Relaxed structures: I4/mcm Nb5Si3(110) on P21/m ZrTe3(001)

4 cells of Nb5Si3(110) on 6 of ZrTe3(001), with [001] along [1-20]; the film is strained by +1.9% and −3.5% in the plane and +0.6% along its normal. The learned potential PET-MAD placed the film on the substrate, for up to three pairs of terminations. DFT then relaxed up to 6 Å on each side of the interface, with the rest of the substrate held and the rest of the film rigid, and the same atoms of each slab alone.

The interface (80 Nb, 48 Si, 72 Te and 24 Zr atoms), relaxed in r2SCAN+rVV10:
224
Lattice="7.9433 5.9159 0 -7.9433 11.8319 0 0 0 46.08" pbc="T T F"
Te 0.996 0.997 6.947
Te -2.975 6.913 6.947
Te 0.996 6.913 6.947
Te 4.968 6.913 6.947
Te -2.975 12.829 6.947
Te 0.996 12.829 6.947
Te 0.992 3.787 6.997
Te 4.964 3.787 6.997
Te -2.98 9.702 6.997
Te 0.992 9.702 6.997
Te 4.964 9.702 6.997
Te 0.992 15.618 6.997
Zr -0.992 2.375 8.664
Zr 2.98 2.375 8.664
Zr -4.964 8.291 8.664
Zr -0.992 8.291 8.664
Zr 2.98 8.291 8.664
Zr -0.992 14.207 8.664
Te -0.993 5.337 9.809
Te 2.979 5.337 9.809
Te 6.951 5.337 9.809
Te -4.964 11.253 9.809
Te -0.993 11.253 9.809
Te 2.979 11.253 9.809
Te 0.993 2.366 10.867
Te -2.979 8.282 10.867
Te 0.993 8.283 10.867
Te 4.965 8.283 10.867
Te -2.979 14.198 10.867
Te 0.993 14.198 10.867
Zr -2.979 5.329 12.004
Zr 0.993 5.329 12.004
Zr 4.965 5.329 12.004
Zr -6.95 11.245 12.004
Zr -2.979 11.245 12.004
Zr 0.993 11.245 12.004
Te -0.993 3.914 13.67
Te 2.979 3.914 13.67
Te -0.993 6.705 13.743
Te 2.979 6.705 13.743
Te 6.95 6.705 13.743
Te -4.965 9.83 13.67
Te -0.993 9.83 13.67
Te 2.979 9.83 13.67
Te -4.965 12.621 13.743
Te -0.993 12.621 13.743
Te 2.979 12.621 13.743
Te -0.993 15.746 13.67
Te 0.993 2.373 17.045
Te -2.979 8.288 17.045
Te 0.993 8.288 17.045
Te 4.965 8.288 17.045
Te -2.979 14.204 17.045
Te 0.993 14.204 17.045
Te -2.979 5.163 17.118
Te 0.993 5.163 17.118
Te 4.965 5.163 17.118
Te -6.95 11.079 17.118
Te -2.979 11.079 17.118
Te 0.993 11.079 17.118
Zr -0.993 3.748 18.784
Zr 2.979 3.748 18.784
Zr -4.965 9.664 18.784
Zr -0.993 9.664 18.784
Zr 2.979 9.664 18.784
Zr -0.993 15.58 18.784
Te -0.995 6.669 19.935
Te -1.012 12.637 19.878
Te 2.988 12.613 19.878
Te -4.963 12.657 19.938
Te 2.959 6.733 20.002
Te 6.963 6.678 20.006
Te -2.982 9.655 20.934
Te 0.989 3.74 20.991
Te 4.991 3.764 21.011
Te 0.988 9.63 20.968
Te 4.933 9.64 21.007
Te 0.993 15.604 20.968
Zr 0.984 12.617 22.004
Zr -2.993 6.6 22.071
Zr -2.974 12.727 22.079
Zr 0.89 6.743 22.166
Zr 4.953 6.701 22.162
Zr -6.856 12.572 22.167
Te -0.958 2.371 23.508
Te 2.925 5.105 23.508
Te -4.966 8.194 23.484
Te -1.017 11.115 23.479
Te -1.158 8.122 23.8
Te 2.857 11.129 23.792
Te -4.8 11.196 23.809
Te -0.869 14.11 23.81
Te -0.821 16.996 24.047
Te -1.129 5.343 24.097
Te 2.793 8.241 24.05
Te -4.86 13.975 24.091
Si -1.027 2.231 26.071
Si 2.9 5.239 26.074
Si -5.015 8.148 26.097
Si -1.058 11.15 26.095
Si 0.938 3.735 26.186
Si 4.907 6.695 26.156
Si -3.029 9.644 26.163
Si 0.939 12.602 26.207
Nb 7.084 5.659 27.039
Nb 2.73 7.726 27.048
Nb 3.113 2.709 27.058
Nb -1.241 4.759 27.061
Nb -2.809 7.179 27.133
Nb 1.15 10.147 27.118
Nb -3.266 12.119 27.126
Nb 0.717 15.066 27.111
Si -0.024 7.465 27.218
Si 3.941 10.427 27.199
Si -6.049 11.837 27.218
Si -2.071 14.791 27.2
Nb 4.482 5.072 28.142
Nb 5.33 8.314 28.14
Nb 0.508 2.113 28.167
Nb 1.361 5.357 28.167
Nb -1.431 9.541 28.179
Nb -4.641 9.759 28.172
Nb 2.546 12.495 28.199
Nb -0.676 12.72 28.194
Si 2.573 3.45 29.598
Si -0.703 4.019 29.598
Nb -3.034 5.23 29.621
Si 6.543 6.406 29.587
Nb -1.034 6.688 29.609
Si 3.271 6.979 29.589
Si -3.361 7.909 29.618
Nb 0.938 8.19 29.627
Nb 2.942 9.646 29.603
Si 0.61 10.861 29.617
Nb -7.013 11.109 29.625
Si -2.714 11.392 29.616
Nb -5.04 12.612 29.608
Nb -3.04 14.069 29.62
Si 1.259 14.356 29.615
Nb -1.073 15.569 29.602
Nb 0.492 2.156 31.079
Nb 4.462 5.119 31.073
Nb 1.377 5.312 31.08
Nb 5.352 8.264 31.074
Nb -1.487 9.557 31.085
Nb -4.587 9.742 31.083
Nb 2.484 12.514 31.086
Nb -0.615 12.701 31.085
Si -0.059 7.431 31.965
Si 3.912 10.389 31.965
Si -6.017 11.867 31.965
Si -2.045 14.825 31.965
Nb 3.126 2.741 32.165
Nb -1.258 4.724 32.164
Nb 7.097 5.699 32.165
Nb -2.832 7.178 32.165
Nb 2.713 7.682 32.164
Nb 1.14 10.136 32.165
Nb -3.244 12.119 32.164
Nb 0.727 15.077 32.164
Si -1.05 2.256 33.191
Si 0.935 3.737 33.173
Si 2.922 5.214 33.191
Si 4.907 6.695 33.173
Si -5.022 8.174 33.173
Si -3.035 9.651 33.191
Si -1.05 11.132 33.173
Si 0.936 12.609 33.191
Nb 1.141 1.263 34.197
Nb 5.113 4.221 34.197
Nb 0.728 6.205 34.2
Nb -0.845 8.658 34.197
Nb 4.7 9.163 34.2
Nb -5.229 10.642 34.2
Nb 3.127 11.616 34.197
Nb -1.258 13.6 34.2
Si -2.044 5.951 34.395
Si 1.928 8.909 34.395
Si -4.029 13.346 34.395
Si -0.058 16.304 34.395
Nb 2.481 3.632 35.291
Nb -0.61 3.835 35.294
Nb 6.453 6.59 35.291
Nb 3.362 6.793 35.294
Nb -3.477 8.069 35.291
Nb 0.495 11.027 35.291
Nb -2.596 11.23 35.294
Nb 1.376 14.188 35.294
Si 0.576 1.946 36.732
Si 4.548 4.904 36.732
Nb -3.024 5.2 36.744
Si 1.289 5.517 36.731
Nb -1.066 6.703 36.744
Nb 0.948 8.158 36.744
Si 5.261 8.475 36.731
Si -1.41 9.341 36.732
Nb 2.906 9.661 36.744
Si -4.668 9.953 36.731
Nb -7.024 11.14 36.744
Si 2.562 12.299 36.732
Nb -5.01 12.595 36.744
Si -0.697 12.911 36.731
Nb -3.052 14.098 36.744
Nb -1.038 15.553 36.744
Nb 2.475 3.588 38.135
Nb -0.596 3.878 38.139
Nb 6.447 6.546 38.135
Nb 3.375 6.835 38.139
Nb -3.482 8.025 38.135
Nb 0.489 10.983 38.135
Nb -2.582 11.273 38.139
Nb 1.39 14.23 38.139
Nb 1.112 1.183 39.143
Nb 5.083 4.141 39.143
Nb 0.757 6.288 39.144
Nb -0.874 8.578 39.143
Nb 4.728 9.246 39.144
Nb -5.201 10.725 39.144
Nb 3.097 11.536 39.143
Nb -1.229 13.683 39.144
Si -2.04 5.951 39.184
Si 1.932 8.909 39.184
Si -4.026 13.346 39.184
Si -0.054 16.304 39.184

The strained slab of I4/mcm Nb5Si3(110) alone (80 Nb and 48 Si atoms), relaxed in r2SCAN+rVV10:
128
Lattice="7.9433 5.9159 0 -7.9433 11.8319 0 0 0 26.88" pbc="T T F"
Si -1.066 2.25 6.865
Si 0.92 3.729 6.869
Si 2.905 5.208 6.865
Si 4.891 6.687 6.869
Si -5.038 8.166 6.869
Si -3.052 9.645 6.865
Si -1.066 11.124 6.869
Si 0.92 12.603 6.865
Nb 3.099 2.742 7.949
Nb -1.26 4.716 7.949
Nb 7.071 5.7 7.949
Nb -2.859 7.179 7.949
Nb 2.712 7.674 7.949
Nb 1.113 10.137 7.949
Nb -3.246 12.111 7.949
Nb 0.726 15.069 7.949
Si -0.074 7.427 7.979
Si 3.898 10.385 7.979
Si -6.031 11.864 7.979
Si -2.059 14.822 7.979
Nb 0.512 2.135 8.961
Nb 4.484 5.093 8.961
Nb 1.327 5.324 8.961
Nb 5.298 8.282 8.961
Nb -1.473 9.53 8.961
Nb -4.631 9.761 8.961
Nb 2.498 12.488 8.961
Nb -0.659 12.719 8.961
Si 2.559 3.457 10.419
Si -0.72 4.003 10.419
Nb -3.058 5.221 10.42
Si 6.53 6.414 10.419
Nb -1.061 6.674 10.42
Si 3.252 6.961 10.419
Si -3.399 7.893 10.419
Nb 0.913 8.179 10.42
Nb 2.911 9.632 10.42
Si 0.573 10.851 10.419
Nb -7.018 11.111 10.42
Si -2.705 11.398 10.419
Nb -5.044 12.616 10.42
Nb -3.046 14.069 10.42
Si 1.266 14.356 10.419
Nb -1.072 15.574 10.42
Nb 0.477 2.154 11.893
Nb 4.448 5.112 11.893
Nb 1.363 5.305 11.893
Nb 5.334 8.263 11.893
Nb -1.509 9.549 11.893
Nb -4.595 9.742 11.893
Nb 2.462 12.507 11.893
Nb -0.623 12.7 11.893
Si -0.074 7.426 12.775
Si 3.897 10.384 12.775
Si -6.032 11.863 12.775
Si -2.06 14.821 12.775
Nb 3.111 2.737 12.975
Nb -1.273 4.72 12.975
Nb 7.082 5.695 12.975
Nb -2.847 7.174 12.975
Nb 2.698 7.678 12.975
Nb 1.125 10.132 12.975
Nb -3.259 12.115 12.975
Nb 0.712 15.073 12.975
Si -1.065 2.252 14.001
Si 0.92 3.733 13.983
Si 2.907 5.21 14.001
Si 4.892 6.691 13.983
Si -5.037 8.17 13.983
Si -3.05 9.647 14.001
Si -1.065 11.128 13.983
Si 0.921 12.605 14.001
Nb 1.126 1.259 15.008
Nb 5.098 4.217 15.008
Nb 0.713 6.201 15.01
Nb -0.86 8.654 15.008
Nb 4.685 9.159 15.01
Nb -5.244 10.638 15.01
Nb 3.112 11.612 15.008
Nb -1.273 13.596 15.01
Si -2.058 5.947 15.205
Si 1.913 8.905 15.205
Si -4.044 13.342 15.205
Si -0.073 16.3 15.205
Nb 2.466 3.628 16.101
Nb -0.625 3.831 16.104
Nb 6.438 6.586 16.101
Nb 3.347 6.789 16.104
Nb -3.491 8.065 16.101
Nb 0.48 11.023 16.101
Nb -2.611 11.226 16.104
Nb 1.361 14.184 16.104
Si 0.561 1.942 17.542
Si 4.533 4.9 17.542
Si 1.274 5.513 17.542
Si 5.246 8.47 17.542
Si -1.425 9.337 17.542
Si -4.684 9.949 17.542
Si 2.547 12.295 17.542
Si -0.712 12.907 17.542
Nb -3.039 5.196 17.554
Nb -1.081 6.698 17.554
Nb 0.933 8.154 17.554
Nb 2.891 9.656 17.554
Nb -7.039 11.135 17.554
Nb -5.025 12.591 17.554
Nb -3.067 14.093 17.554
Nb -1.053 15.549 17.554
Nb 2.46 3.583 18.945
Nb -0.611 3.873 18.949
Nb 6.432 6.542 18.945
Nb 3.36 6.831 18.949
Nb -3.497 8.021 18.945
Nb 0.474 10.979 18.945
Nb -2.597 11.268 18.949
Nb 1.375 14.226 18.949
Nb 1.097 1.179 19.953
Nb 5.068 4.136 19.953
Si -2.055 5.947 19.995
Nb 0.742 6.284 19.954
Nb -0.889 8.573 19.953
Si 1.917 8.905 19.995
Nb 4.713 9.242 19.954
Nb -5.216 10.721 19.954
Nb 3.082 11.531 19.953
Si -4.041 13.342 19.995
Nb -1.244 13.679 19.954
Si -0.069 16.3 19.995
